Relaxed structures: amorphous SiO2/HfO2 with an oxide layer of 75% Th and 25% Zr

Each slab has the added oxide between SiO2 below and HfO2 above. Learned potentials melted, quenched and relaxed it. DFT then relaxed only its middle, for up to 12 steps.

A slab (Hf24O112Si24Th6Zr2), relaxed in r2SCAN:
168
Lattice="10.5 0 0 0 10.5 0 0 0 30" pbc="T T F"
O 8.882 0.385 5.204
O 0.942 1.291 5.298
O 3.593 0.827 5.431
O 0.524 9.231 5.427
O 6.196 0.616 5.516
O 0.556 6.672 5.659
Si 10.387 0.167 5.784
O 2.601 3.229 5.939
Si 7.65 1.052 6.05
Si 2.325 1.642 6.04
O 7.774 2.646 5.997
O 9.667 4.363 6.155
O 2.803 8.039 6.163
O 5.389 7.23 6.346
Si 1.197 8.036 6.279
Si 4.857 0.524 6.415
O 7.023 5.058 6.42
Si 0.125 5.529 6.725
Si 8.195 3.984 6.776
O 4.294 5.002 6.751
Si 5.708 5.776 7.008
Si 4.173 8.086 7.024
O 4.696 9.592 7.116
Si 2.924 4.26 7.155
O 10.269 0.291 7.394
O 1.544 5.079 7.385
O 7.701 0.554 7.602
O 2.305 1.253 7.643
O 4.858 1.587 7.673
O 9.619 6.216 7.819
O 0.794 8.129 7.877
O 8.791 8.791 8.299
Si 8.999 10.402 8.305
O 8.339 3.732 8.373
O 3.883 7.493 8.518
Si 3.509 1.893 8.55
O 3.242 3.494 8.56
O 5.988 5.991 8.595
Si 9.894 7.629 8.555
Si 5.097 7.028 9.54
O 8.934 0.332 9.816
O 1.066 0.965 9.906
O 3.62 1.335 10.049
Si 8.455 3.461 9.978
O 5.957 8.342 10.022
O 10.221 7.579 10.127
O 9.737 2.589 10.489
O 7.097 2.778 10.605
Si 10.111 1.008 10.669
O 8.745 4.865 10.755
Si 2.297 1.029 10.928
O 4.478 6.317 10.874
O 6.317 0.312 11.308
Si 6.24 9.18 11.403
O 2.549 9.998 11.553
O 10.406 10.429 11.816
Si 6.877 1.756 11.87
Th 0.532 8.316 11.971
O 2.01 2.114 12.07
O 7.404 8.463 12.25
Si 9.011 5.1 12.332
Si 3.741 6.099 12.326
O 4.889 8.915 12.294
O 2.22 6.596 12.37
O 8.295 1.427 12.56
O 9.622 6.573 12.643
O 3.9 4.526 12.828
Si 3.626 9.803 12.757
O 7.527 5.338 13.017
O 6.099 2.576 13.137
O 9.857 3.957 13.135
O 4.195 0.701 13.235
O 4.758 6.648 13.569
Th 1.635 3.463 13.712
O 9.644 8.873 13.847
Zr 5.773 4.746 13.906
Zr 8.048 7.504 13.89
O 2.997 8.867 13.91
O 0.202 0.747 14.384
Th 8.766 1.964 14.625
Hf 4.858 1.548 14.876
Hf 4.658 8.299 14.976
Si 10.259 9.847 15.034
O 2.993 2.415 15.129
O 6.668 8.794 15.149
O 6.734 6.214 15.246
O 5.173 3.651 15.448
O 9.448 6.837 15.377
O 2.278 4.973 15.475
O 6.714 1.309 15.708
O 0.166 2.954 15.69
O 7.936 3.834 15.846
O 4.355 10.261 15.846
O 0.822 8.967 15.85
O 8.959 10.307 15.931
Th 1.229 6.888 16.286
O 3.797 7.351 16.408
Hf 8.256 5.712 16.487
Hf 3.376 3.751 16.681
Hf 7.284 9.68 16.952
O 10.256 5.071 17.102
Si 0.119 3.485 17.207
O 4.446 1.987 17.343
Th 6.624 2.946 17.625
O 1.667 3.266 17.846
O 4.738 4.725 17.777
O 8.103 8.081 17.787
Hf 3.989 0.054 17.888
O 5.429 9.168 18.015
O 7.517 0.898 18.126
O 2.24 9.8 18.124
O 9.531 2.848 18.249
O 7.531 4.979 18.197
O 2.159 6.432 18.254
Th 4.534 6.831 18.59
O 9.978 9.953 19.067
O 9.967 6.461 19.246
Hf 8.895 1.093 19.678
Hf 9.015 8.222 19.726
O 3.212 1.153 19.796
Hf 8.855 4.801 19.755
Hf 1.431 10.023 19.911
O 7.619 2.943 20.027
Hf 1.825 2.957 19.968
O 3.059 4.718 20.042
O 3.345 8.053 19.954
Hf 1.396 6.323 20.099
O 0.515 1.417 20.191
O 7.601 6.476 20.206
O 7.7 9.905 20.22
O 0.433 4.411 20.255
O 0.644 8.223 20.446
O 5.062 6.425 21.149
O 5.073 2.926 21.251
O 5.066 9.931 21.278
O 8.54 1.241 21.733
Hf 4.116 1.159 21.809
O 2.627 2.878 21.848
Hf 4.108 4.668 21.832
O 8.504 4.653 21.753
O 8.559 8.159 21.773
O 2.562 9.953 21.804
O 2.573 6.439 21.875
Hf 4.104 8.209 21.855
Hf 7.011 2.929 22.118
Hf 7.01 6.433 22.117
Hf 7.011 9.93 22.121
O 6.12 1.18 22.743
O 6.122 4.68 22.736
O 6.12 8.18 22.744
O 0.096 2.92 22.774
O 0.095 6.426 22.777
O 0.094 9.924 22.786
Hf 9.532 1.178 23.49
Hf 9.534 4.678 23.477
Hf 9.533 8.178 23.486
O 3.173 1.176 23.663
Hf 1.846 2.925 23.71
O 3.175 4.68 23.662
Hf 1.847 6.427 23.712
O 3.177 8.178 23.674
Hf 1.847 9.924 23.716
O 8.318 2.928 23.837
O 8.316 6.422 23.833
O 8.316 9.924 23.843
O 0.807 1.178 24.559
O 0.807 4.673 24.55
O 0.806 8.173 24.558

A slab (Hf24O112Si24Th6Zr2), relaxed in r2SCAN:
168
Lattice="10.5 0 0 0 10.5 0 0 0 30" pbc="T T F"
O 8.595 2.858 5.418
O 0.786 3.398 5.594
O 10.207 0.818 5.683
O 5.875 2.416 5.74
O 2.65 5.409 5.757
O 3.262 2.797 5.893
Si 10.053 2.413 6.021
O 3.583 8.041 5.966
O 1.741 9.798 5.959
O 4.184 0.282 6.179
Si 7.246 3.088 6.319
Si 2.167 3.931 6.298
Si 4.482 1.883 6.424
O 9.866 8.601 6.377
O 5.073 6.066 6.531
Si 0.245 10.005 6.493
O 7.181 4.684 6.602
Si 3.532 6.531 6.57
O 7.477 7.368 6.568
Si 3.209 9.513 6.554
Si 6.567 6.095 7.105
Si 8.673 8.107 7.401
O 10.048 2.59 7.631
O 7.49 2.323 7.729
O 2.063 4.099 7.932
O 4.572 2.184 8.013
O 2.935 6.519 8.091
O 0.291 10.341 8.083
O 3.147 9.309 8.156
O 8.343 9.506 8.195
Si 8.811 2.454 8.65
O 6.499 6.269 8.726
O 8.938 7.068 8.67
Si 2.335 5.307 9.003
Si 9.527 10.202 9.092
O 5.277 10.438 9.338
O 8.952 3.875 9.397
Si 4.709 1.496 9.473
O 8.988 1.153 9.591
Si 3.731 9.875 9.575
O 0.778 5.485 9.658
Si 7.702 6.797 9.699
O 3.208 0.921 9.915
O 3.309 4.887 10.194
Si 9.894 4.871 10.261
O 9.992 9.287 10.327
O 5.483 2.397 10.55
O 8.68 5.919 10.743
O 7.05 7.778 10.764
O 3.542 8.89 10.826
O 10.151 4.107 11.661
Si 3.729 5.097 11.761
Si 5.949 3.133 11.936
O 7.596 3.152 11.935
O 5.326 4.67 11.852
Si 10.466 9.36 11.875
O 3.496 6.664 12.1
O 1.308 8.416 12.066
O 0.301 0.447 12.192
Si 2.944 8.197 12.187
Si 8.944 3.673 12.682
O 2.868 4.212 12.784
Th 7.682 7.151 12.809
O 9.209 8.91 12.822
O 5.422 2.418 13.272
O 9.814 2.578 13.537
Si 0.184 1.222 13.605
O 8.471 4.92 13.595
O 3.439 8.757 13.634
O 6.75 8.919 13.973
O 1.706 1.579 14.112
O 0.831 5.904 14.189
O 6.273 6.412 14.439
O 7.518 1.13 14.659
Th 1.785 3.941 14.671
O 10.224 0.184 14.754
Zr 8.281 9.909 14.895
O 9.135 7.4 14.984
O 1.204 8.38 15.127
Zr 2.172 10.135 15.073
Si 0.281 7.074 15.179
Th 5.555 1.8 15.371
Th 5.203 8.18 15.424
O 4.268 10.41 15.478
O 3.94 3.645 15.656
O 9.739 3.91 15.909
Th 8.134 5.425 15.904
O 3.7 6.595 16.377
O 6.537 3.695 16.557
O 7.127 9.751 16.567
O 0.301 6.409 16.669
O 1.339 2.914 16.836
Hf 4.764 4.987 16.887
O 1.906 10.403 16.88
O 6.399 6.507 16.956
Si 10.296 3.293 17.281
O 9.089 2.399 17.962
O 3.253 4.669 18.317
Th 1.873 6.755 18.25
O 8.299 5.07 18.408
O 6.245 1.418 18.476
O 0.339 4.38 18.474
O 3.195 8.564 18.474
O 3.38 1.459 18.572
O 8.331 8.271 18.608
O 5.783 8.385 18.649
O 0.589 8.626 18.612
Hf 7.08 9.952 18.634
Hf 7.216 3.236 18.779
O 5.769 4.835 18.751
O 0.8 1.403 18.854
Hf 2.076 2.994 18.949
Hf 1.978 10.203 18.886
Hf 7.084 6.709 19.007
O 8.664 10.42 19.823
Hf 4.698 1.385 20.111
Hf 4.418 8.425 20.143
Hf 9.787 8.439 20.085
Hf 9.848 1.507 20.17
Hf 4.418 4.905 20.245
Hf 9.72 4.96 20.163
O 3.366 6.616 20.163
O 8.593 3.189 20.32
O 0.591 6.59 20.367
O 3.408 10.202 20.422
O 3.428 3.147 20.473
O 5.977 3.09 20.539
O 8.573 6.626 20.454
O 5.956 10.161 20.499
O 0.719 3.223 20.637
O 5.858 6.651 20.625
O 0.599 10.135 20.648
O 10.033 1.41 22.25
O 4.782 1.404 22.256
O 4.779 4.907 22.253
O 10.027 4.909 22.251
O 4.781 8.408 22.256
O 10.03 8.401 22.253
O 7.31 1.404 22.442
O 7.306 4.904 22.444
O 7.308 8.405 22.444
O 2.058 1.402 22.452
O 2.056 4.904 22.456
O 2.058 8.398 22.454
Hf 0.944 3.153 22.737
Hf 6.192 3.153 22.734
Hf 0.942 6.651 22.743
Hf 6.192 6.654 22.733
Hf 0.945 10.151 22.737
Hf 6.191 10.154 22.738
Hf 3.529 1.401 23.841
Hf 8.779 1.404 23.833
Hf 3.53 4.902 23.842
Hf 8.776 4.903 23.835
Hf 3.53 8.4 23.843
Hf 8.777 8.402 23.835
O 4.822 3.153 24.207
O 10.07 3.156 24.206
O 4.825 6.654 24.21
O 10.071 6.653 24.215
O 4.823 10.156 24.213
O 10.071 10.156 24.203
O 2.381 3.152 24.268
O 7.629 3.154 24.261
O 2.383 6.651 24.274
O 7.63 6.654 24.259
O 2.381 10.15 24.266
O 7.631 10.154 24.261

A slab (Hf24O112Si24Th6Zr2), relaxed in r2SCAN:
168
Lattice="10.5 0 0 0 10.5 0 0 0 29" pbc="T T F"
O 8.186 3.61 5.033
O 2.804 2.815 5.052
O 5.684 2.677 5.199
O 4.209 0.537 5.263
O 9.304 6.249 5.29
O 7.726 0.898 5.417
O 0.268 4.088 5.373
O 0.856 7.983 5.475
Si 4.201 2.12 5.625
Si 7.235 2.443 5.708
Si 9.264 4.665 5.706
O 8.827 8.846 5.716
O 6.186 9.282 5.696
O 3.549 8.567 5.783
Si 1.425 3.113 5.944
Si 9.853 7.605 6.026
Si 4.667 9.713 6.084
Si 7.643 9.903 6.109
O 0.707 1.694 6.337
Si 2.077 8.446 6.458
O 1.689 9.894 7.063
O 4.124 2.274 7.231
O 7.365 2.613 7.33
O 1.978 3.761 7.329
O 8.797 4.752 7.261
Si 0.971 0.713 7.62
O 2.145 7.383 7.691
O 10.065 7.369 7.652
O 4.688 10.034 7.672
O 7.71 10.076 7.719
Si 2.926 2.761 8.198
Si 7.881 3.848 8.248
O 10.11 0.345 8.383
Si 6.168 10.35 8.49
O 1.993 1.491 8.628
O 6.557 4.712 8.655
Si 0.854 7.152 8.655
O 6.12 1.374 9.113
O 0.666 5.582 9.074
O 3.493 3.636 9.383
O 8.296 2.979 9.575
O 6.282 9.445 9.827
Si 10.11 0.113 10.068
O 1.055 7.804 10.112
Si 6.998 2.157 10.242
Si 6.222 4.951 10.218
O 8.848 9.645 10.423
Si 0.777 5.16 10.626
O 4.761 5.456 10.649
O 1.05 10.141 10.65
O 0.612 3.547 10.725
Si 3.51 4.433 10.773
O 7.327 5.949 10.762
O 9.843 1.401 11.014
O 6.308 3.448 10.975
Si 7.342 9.853 11.015
O 2.299 5.417 11.139
O 7.211 0.998 11.371
Si 1.433 8.739 11.425
O 10.207 5.817 11.594
O 3.628 3.248 11.841
Si 0.137 2.508 11.852
O 2.921 8.562 12.029
O 6.869 9.057 12.299
Th 8.331 5.461 12.596
O 0.32 8.588 12.628
O 1.422 1.935 12.668
O 3.955 0.882 12.937
Si 2.998 2.186 12.883
O 9.634 3.181 12.976
Th 4.931 8.451 13.271
O 6.282 6.55 13.452
O 9.105 6.957 13.941
Si 10.266 8.079 14.075
O 7.031 3.764 14.194
Th 5.632 1.76 14.265
O 3.373 2.992 14.269
O 5.852 9.999 14.722
Zr 8.943 2.877 14.925
O 1.033 7.445 14.881
O 9.524 9.263 14.964
O 7.688 1.286 15.108
O 4.395 7.146 15.215
Th 6.458 5.76 15.481
O 8.92 4.677 15.816
Zr 7.829 9.862 15.832
O 2.305 1.223 15.973
Hf 2.519 6.858 16.012
O 10.085 1.867 16.122
O 1.881 4.926 16.106
Hf 3.01 3.175 16.23
O 6.938 8.129 16.159
O 2.954 8.963 16.199
O 4.842 1.914 16.3
O 4.7 4.63 16.338
Si 2.471 10.377 16.756
Th 10.38 4.991 17.584
Th 5.173 8.469 17.637
O 1.2 7.11 17.718
O 6.433 10.466 17.713
O 1.25 3.022 17.801
O 6.341 6.356 17.849
O 9.021 10.118 17.814
O 1.154 10.156 17.766
O 3.684 6.614 17.946
O 3.643 0.041 17.964
O 9.08 6.921 18.028
Hf 10.305 1.525 18.105
O 6.312 3.284 18.128
O 9.087 3.146 18.161
O 3.726 3.198 18.231
Hf 5.181 1.58 18.319
Hf 5.036 4.892 18.448
Hf 10.291 8.508 18.394
O 1.307 5.048 19.495
Hf 7.687 6.656 19.548
O 6.604 8.467 19.451
Hf 7.689 10.255 19.522
Hf 2.286 3.232 19.628
Hf 7.718 3.275 19.618
Hf 2.422 6.797 19.557
O 1.248 1.425 19.717
Hf 2.451 10.253 19.682
O 6.572 1.439 19.831
O 1.223 8.537 19.839
O 9.104 1.344 19.935
O 6.497 5.002 19.934
O 3.777 8.532 19.896
O 9.02 5.025 19.977
O 9.085 8.566 20.032
O 3.836 1.438 20.052
O 3.759 5.038 20.06
O 2.663 3.236 21.683
O 7.914 3.244 21.686
O 2.668 6.742 21.682
O 7.916 6.74 21.688
O 2.666 10.247 21.686
O 7.918 10.241 21.687
O 5.192 3.239 21.88
O 10.442 3.242 21.882
O 5.194 6.742 21.884
O 10.444 6.74 21.876
O 5.196 10.241 21.877
O 10.444 10.241 21.884
Hf 4.077 1.489 22.17
Hf 9.33 1.49 22.17
Hf 4.081 4.99 22.166
Hf 9.328 4.991 22.171
Hf 4.082 8.492 22.168
Hf 9.33 8.49 22.171
Hf 1.415 3.239 23.27
Hf 6.663 3.24 23.27
Hf 1.416 6.739 23.265
Hf 6.666 6.74 23.273
Hf 1.416 10.24 23.272
Hf 6.665 10.24 23.27
O 2.709 1.492 23.646
O 7.957 1.493 23.641
O 2.71 4.989 23.636
O 7.959 4.992 23.646
O 2.71 8.492 23.638
O 7.96 8.49 23.644
O 0.267 1.491 23.698
O 5.516 1.49 23.697
O 0.269 4.993 23.696
O 5.518 4.99 23.695
O 0.269 8.488 23.697
O 5.519 8.494 23.698

A slab (Hf24O112Si24Th6Zr2), relaxed in r2SCAN:
168
Lattice="10.5 0 0 0 10.5 0 0 0 29" pbc="T T F"
O 7.322 1.73 5.126
O 6.641 9.567 5.206
O 9.236 10.458 5.235
O 7.77 4.581 5.444
O 7.495 7.1 5.392
O 0.609 8.67 5.351
O 1.306 0.767 5.594
Si 7.697 0.242 5.678
O 10.034 6.24 5.657
O 4.83 7.526 5.794
O 2.22 6.694 5.851
Si 6.352 8.117 5.938
Si 0.179 10.134 5.889
Si 7.357 3.101 6.032
Si 8.454 5.959 6.034
O 3.028 2.708 6.065
O 4.219 4.967 6.154
Si 0.727 7.261 6.152
Si 3.73 6.478 6.418
O 5.844 3.1 6.65
Si 1.938 1.7 6.767
Si 4.263 3.494 6.821
O 8.655 2.882 6.961
O 7.672 0.173 7.312
O 6.643 8.289 7.521
O 0.143 10.117 7.519
O 0.671 2.4 7.567
O 8.443 6.073 7.667
O 0.541 7.594 7.752
O 2.887 0.908 7.853
O 3.634 6.554 8.016
Si 9.725 2.888 8.149
Si 7.491 9.409 8.321
O 3.903 3.24 8.413
Si 0.024 8.908 8.6
O 10.012 4.357 8.783
O 8.918 8.913 8.886
Si 3.244 1.912 9.101
Si 8.946 5.531 9.13
Si 3.579 6.987 9.546
O 9.716 2.018 9.565
O 6.546 9.673 9.604
O 3.629 8.6 9.847
O 7.755 4.659 9.913
O 4.383 1.228 10.023
O 1.935 2.179 10.028
O 0.824 9.112 9.963
O 9.474 6.657 10.139
O 4.82 6.238 10.277
O 2.176 6.866 10.364
Si 0.436 2.27 10.665
Si 2.178 8.557 10.775
Si 6.601 9.353 11.176
Si 4.099 0.461 11.397
O 0.354 3.726 11.397
O 2.71 10.126 11.407
Si 7.652 4.299 11.489
O 6.576 7.738 11.602
Si 5.548 6.444 11.685
O 7.955 9.978 11.726
O 0.189 1.196 11.861
O 5.327 10.051 11.889
O 7.709 2.795 12.067
O 6.342 5.082 12.075
Th 9.826 7.564 12.208
O 8.839 5.155 12.287
O 1.482 8.313 12.305
O 3.756 1.529 12.555
Si 10.255 4.403 12.739
Zr 8.778 0.953 12.848
O 4.491 6.623 12.914
O 3.86 4.018 13.282
O 0.591 5.674 13.258
O 9.786 9.559 13.268
Th 1.612 10.429 13.513
Si 3.706 2.509 13.841
O 9.791 3.273 13.784
Si 4.012 5.47 13.993
O 7.278 1.03 14.176
O 2.202 2.329 14.384
O 9.614 7.389 14.559
O 10.261 0.841 14.699
Th 7.064 3.345 14.827
O 4.936 2.145 14.852
O 2.757 5.928 14.856
O 3.437 10.417 14.864
O 5.277 5.292 14.996
Hf 0.892 6.61 15.349
O 7.185 9.132 15.278
O 1.255 8.835 15.406
Hf 5.689 0.149 15.509
O 7.813 5.327 15.682
Th 9.405 9.379 15.699
Th 0.422 2.748 15.791
O 8.607 2.55 16.044
Th 6.323 7.121 15.966
O 4.774 8.799 16.019
O 0.011 5.029 16.056
Hf 2.861 9.42 16.616
O 1.815 0.846 16.934
O 6.731 1.095 16.921
O 2.042 6.875 17.199
O 9.94 7.272 17.273
O 4.253 0.26 17.548
O 9.616 0.342 17.546
O 2.031 3.707 17.496
Hf 8.904 5.331 17.475
O 4.517 3.624 17.624
O 4.739 6.819 17.594
O 9.909 3.424 17.865
Hf 3.308 5.404 17.929
Hf 8.365 1.936 18.036
Hf 3.17 1.99 17.951
O 7.317 6.531 18.023
O 7.415 3.869 18.096
O 1.744 9.159 18.442
O 6.811 9.029 18.499
Zr 0.669 7.326 18.927
Hf 5.704 0.056 19.03
Hf 0.484 0.159 19.079
Hf 5.798 3.497 19.183
Hf 5.859 7.362 19.189
Hf 0.774 3.758 19.258
O 6.924 1.698 19.423
O 1.768 1.896 19.37
O 1.959 5.488 19.395
O 9.863 5.464 19.439
O 4.44 1.912 19.597
O 4.763 5.345 19.609
O 9.703 1.815 19.679
O 4.569 8.903 19.675
O 10.019 8.912 19.651
O 0.496 0.142 21.278
O 5.745 0.142 21.268
O 0.495 3.64 21.275
O 5.743 3.645 21.268
O 0.497 7.146 21.274
O 5.745 7.141 21.266
O 3.218 0.146 21.461
O 8.471 0.143 21.468
O 3.214 3.643 21.46
O 8.469 3.644 21.468
O 3.219 7.144 21.468
O 8.467 7.146 21.462
Hf 4.334 1.895 21.747
Hf 4.332 5.393 21.749
Hf 4.334 8.895 21.747
Hf 9.586 1.894 21.76
Hf 9.582 5.396 21.753
Hf 9.586 8.893 21.759
Hf 1.752 0.142 22.859
Hf 6.998 0.142 22.854
Hf 1.748 3.641 22.858
Hf 6.995 3.643 22.854
Hf 1.748 7.143 22.858
Hf 6.995 7.143 22.853
O 0.453 1.894 23.235
O 5.702 1.896 23.221
O 0.45 5.397 23.226
O 5.698 5.394 23.225
O 0.456 8.892 23.233
O 5.702 8.894 23.222
O 2.897 1.893 23.277
O 8.143 1.893 23.28
O 2.892 5.389 23.278
O 8.14 5.396 23.277
O 2.898 8.896 23.277
O 8.144 8.891 23.281

A slab (Hf24O112Si24Th6Zr2), relaxed in r2SCAN:
168
Lattice="10.5 0 0 0 10.5 0 0 0 30" pbc="T T F"
O 2.17 0.05 5.399
O 4.675 0.869 5.425
O 9.89 1.242 5.359
O 7.197 1.579 5.602
O 4.207 8.718 5.761
O 5.341 3.475 5.88
Si 3.661 10.243 6.029
Si 0.76 0.581 6.052
Si 5.706 1.906 6.144
O 4.379 6.017 6.138
O 2.787 3.875 6.241
Si 8.631 1.666 6.352
Si 4.265 4.461 6.593
Si 4.683 7.5 6.751
O 0.191 9.733 6.759
O 8.65 3.185 6.941
O 0.354 4.46 6.91
O 1.183 1.843 6.977
O 6.298 7.531 7.013
Si 1.56 3.396 7.189
O 8.454 5.859 7.316
Si 9.352 4.511 7.545
O 8.646 0.603 7.594
O 3.704 10.429 7.654
O 5.608 1.663 7.761
Si 7.62 7.162 7.9
O 8.622 8.437 7.897
Si 9.533 9.768 7.901
O 3.813 7.754 8.107
O 4.452 4.374 8.218
Si 4.726 0.668 8.684
O 2.054 3.38 8.734
O 9.582 4.357 9.141
Si 3.199 4.386 9.262
O 2.51 5.835 9.295
O 1.751 8.477 9.281
O 10.191 10.073 9.344
O 7.152 6.906 9.418
Si 2.955 7.405 9.452
O 3.691 1.548 9.564
O 5.54 10.288 9.79
Si 0.677 9.165 10.236
Si 8.947 3.809 10.5
O 8.682 2.242 10.567
O 3.706 3.86 10.743
O 7.673 4.745 10.813
O 10.233 7.963 10.778
Si 7.106 6.239 10.88
Si 3.699 2.222 11.017
O 3.417 7.467 10.986
Si 5.666 0.014 11.421
O 1.238 10.073 11.445
O 5.656 6.098 11.482
O 5.001 1.524 11.727
O 2.353 1.934 11.841
O 9.93 4.067 11.789
O 7.938 7.242 11.933
O 7.232 10.433 11.898
Si 9.507 7.683 12.167
O 5.094 9.392 12.408
Si 1.743 0.628 12.602
Th 8.839 1.297 12.557
Th 3.966 6.175 12.757
O 10.32 6.468 12.854
O 7.084 2.528 13.11
Si 9.904 4.937 13.146
O 9.523 9.007 13.089
O 0.421 1.08 13.441
O 4.583 4.024 13.528
O 2.86 0.015 13.563
Si 5.756 2.923 13.865
O 8.43 4.957 13.856
Th 6.626 8.793 13.975
O 0.492 4.237 14.068
O 5.251 7.164 14.137
O 4.917 1.837 14.721
O 8.448 0.17 14.832
Hf 10.122 9.27 15.105
O 6.359 3.808 15.228
Si 7.923 4.29 15.257
O 8.289 7.925 15.264
O 2.964 5.481 15.352
O 8.878 2.985 15.497
Th 3.343 0.281 15.674
O 2.386 2.611 15.668
O 0.308 7.434 15.652
O 1.316 9.988 15.699
Hf 0.529 3.319 15.784
Zr 4.096 3.73 15.861
O 5.647 9.645 16.017
O 8.132 5.307 16.47
Hf 2.045 6.793 16.521
O 3.48 8.2 16.81
Th 8.201 0.986 16.888
O 0.557 4.947 16.901
Zr 8.902 7.066 16.913
O 10.415 1.721 16.971
O 9.473 9.427 17.149
O 4.356 1.939 17.255
O 4.654 4.783 17.443
Hf 5.259 8.665 17.771
O 7.198 7.69 17.946
O 0.255 7.273 18.231
O 6.992 2.52 18.26
O 2.529 6.054 18.38
O 6.723 10.36 18.534
O 1.533 0.041 18.664
Si 4.102 5.639 18.693
O 1.855 3.346 18.758
Hf 5.28 1.381 18.865
Hf 0.509 1.84 18.865
Hf 0.445 5.247 18.948
O 5.051 6.94 18.953
Hf 10.49 9.096 19.021
O 4.217 9.993 18.974
O 9.831 3.468 19.141
O 9.302 0.635 19.334
O 8.841 5.807 19.27
Hf 7.256 7.03 19.886
O 4.104 4.697 19.991
O 8.836 8.567 20.029
Th 7.87 3.591 20.064
O 3.804 1.717 20.208
Hf 2.663 10.421 20.346
Hf 7.699 10.246 20.375
Hf 2.749 3.456 20.548
O 1.273 8.917 20.616
O 6.6 1.556 20.681
O 1.23 4.964 20.737
O 6.612 5.261 20.672
O 6.392 8.723 20.698
O 1.338 1.596 20.763
O 4.649 3.397 22.338
O 9.9 3.39 22.334
O 4.642 6.906 22.342
O 9.894 6.9 22.335
O 4.64 10.403 22.339
O 9.89 10.401 22.332
O 1.927 3.398 22.526
O 7.177 3.398 22.526
O 1.92 6.9 22.533
O 7.169 6.901 22.536
O 1.918 10.401 22.533
O 7.168 10.399 22.534
Hf 0.806 1.65 22.818
Hf 6.056 1.65 22.821
Hf 0.811 5.146 22.817
Hf 6.06 5.147 22.822
Hf 0.805 8.651 22.819
Hf 6.053 8.652 22.827
Hf 3.393 3.398 23.92
Hf 8.645 3.395 23.917
Hf 3.391 6.9 23.924
Hf 8.644 6.898 23.919
Hf 3.389 10.401 23.923
Hf 8.641 10.399 23.919
O 9.934 1.645 24.292
O 2.242 1.653 24.348
O 4.684 1.65 24.295
O 7.494 1.651 24.347
O 2.247 5.147 24.346
O 4.688 5.149 24.291
O 7.5 5.146 24.347
O 9.939 5.144 24.285
O 7.495 8.649 24.349
O 9.935 8.65 24.29
O 2.242 8.65 24.346
O 4.683 8.655 24.299
